Relaxed point defects in ZrCu2Si2 (Cmcm)

Each is one defect in a periodic cell, named by the atoms that it adds and removes. Nearby atoms may have rearranged, and its site needn't be the most stable one. Unless it was free, the lattice is the bulk crystal's, which may come from another functional.

One interstitial H atom (Cu20HSi20Zr10), relaxed in r2SCAN with the lattice free:
51
Lattice="7.383 -0.0003 -3.6942 -1.8451 -10.7816 -3.6938 -7.3814 -21.563 -14.7753" pbc="T T T"
Zr -1.836 -29.105 -19.4
Si -7.385 -29.975 -17.552
Si -5.538 -26.954 -17.556
Zr -3.684 -24.82 -17.553
Zr -0.006 -24.814 -17.556
Cu -1.855 -22.429 -17.544
Cu 0.001 -20.704 -17.547
Si -7.387 -26.955 -15.704
Si -5.54 -23.941 -15.707
Si -1.851 -23.934 -15.702
Cu -3.696 -22.432 -15.704
Cu -0.003 -22.434 -15.707
Cu -1.848 -20.698 -15.705
Cu -5.536 -22.439 -13.858
Cu -1.845 -22.431 -13.862
Cu -3.695 -20.703 -13.859
Cu -0.002 -20.696 -13.864
Si -1.849 -19.197 -13.862
Si 1.846 -19.19 -13.858
Si 0.015 -16.192 -13.835
Cu -5.537 -20.694 -12.013
Zr -3.694 -18.318 -12.016
Zr 0 -18.323 -12.008
Si -1.85 -16.181 -12.005
Si 1.848 -16.182 -12.016
Si -3.691 -16.173 -10.168
Si 0.001 -16.173 -10.163
Zr -1.846 -14.033 -10.164
Zr 1.852 -14.037 -10.162
Cu 3.68 -11.65 -10.178
Si -1.847 -16.18 -8.323
Si -3.697 -13.163 -8.322
Si -0.01 -13.126 -8.317
Cu -1.855 -11.645 -8.317
Cu 1.837 -11.628 -8.319
Cu -0.01 -9.911 -8.318
Cu 3.693 -9.914 -8.32
Cu 0.004 -11.649 -6.466
Cu -1.85 -9.919 -6.475
Cu 1.839 -9.914 -6.469
Si -0.008 -8.41 -6.473
Si 3.69 -8.421 -6.468
Si 5.555 -5.41 -6.491
Cu -1.823 -11.624 -4.624
Cu 0.004 -9.907 -4.622
Zr -1.847 -7.542 -4.624
Zr 1.83 -7.549 -4.625
Si 3.681 -5.499 -4.624
H 4.318 -3.861 -4.623
Si 5.558 -2.298 -4.625
Zr -0.007 -3.249 -2.778
